Relaxed surfaces of TiRu2O6 (P42/mnm)

Miller indices refer to the conventional cell with roughly a = 4.6 Å, c = 8.8 Å. A slab's termination, or an adsorbate's site, needn't be the most stable one. Unless it was free, the lattice is the bulk crystal's, which may come from another functional.

A (110) slab (48 O, 16 Ru and 8 Ti atoms), relaxed in r2SCAN:
72
Lattice="6.4737 0 0 0 9.0712 0 0 0 26.9944" pbc="T T F"
O 0 3.028 7.322
O 0 6.044 7.323
O 0 0 7.438
Ti 0 4.535 8.323
Ru 0 1.531 8.52
O 1.992 1.466 8.511
O 4.482 1.466 8.511
Ru 0 7.54 8.52
O 1.992 7.605 8.51
O 4.482 7.605 8.51
O 2.01 4.535 8.589
O 4.464 4.535 8.589
Ti 3.237 0 8.848
Ru 3.237 2.996 8.797
Ru 3.237 6.074 8.798
O 0 2.974 9.847
O 0 6.097 9.847
O 0 0 9.867
O 3.237 0 10.639
O 3.237 3.046 10.64
O 3.237 6.025 10.64
Ti 0 0 11.814
Ru 0 2.995 11.756
O 1.281 4.535 11.807
O 5.192 4.535 11.807
Ru 0 6.075 11.756
O 1.295 1.479 11.86
Ru 3.237 1.542 11.936
O 5.179 1.479 11.86
Ru 3.237 7.529 11.936
O 1.295 7.592 11.86
O 5.179 7.592 11.86
Ti 3.237 4.535 12.074
O 3.237 0 13.193
O 3.237 3.063 13.251
O 3.237 6.007 13.251
O 0 3.063 13.743
O 0 6.007 13.743
O 0 0 13.802
Ti 0 4.535 14.92
Ru 0 1.542 15.059
O 1.942 1.479 15.135
O 4.532 1.479 15.135
Ru 0 7.529 15.058
O 1.942 7.592 15.134
O 4.531 7.592 15.134
Ti 3.237 0 15.181
Ru 3.237 2.995 15.239
O 1.956 4.535 15.188
O 4.518 4.535 15.188
Ru 3.237 6.075 15.238
O 0 0 16.355
O 0 3.046 16.355
O 0 6.025 16.354
O 3.237 0 17.127
O 3.237 2.974 17.147
O 3.237 6.097 17.147
Ti 0 0 18.146
Ru 0 2.996 18.197
Ru 0 6.074 18.196
O 1.227 4.535 18.405
O 5.247 4.535 18.405
O 1.245 1.466 18.484
Ru 3.237 1.531 18.475
O 5.229 1.466 18.484
Ru 3.237 7.54 18.474
O 1.245 7.605 18.484
O 5.229 7.605 18.484
Ti 3.237 4.535 18.671
O 3.237 0 19.556
O 3.237 3.028 19.672
O 3.237 6.044 19.672
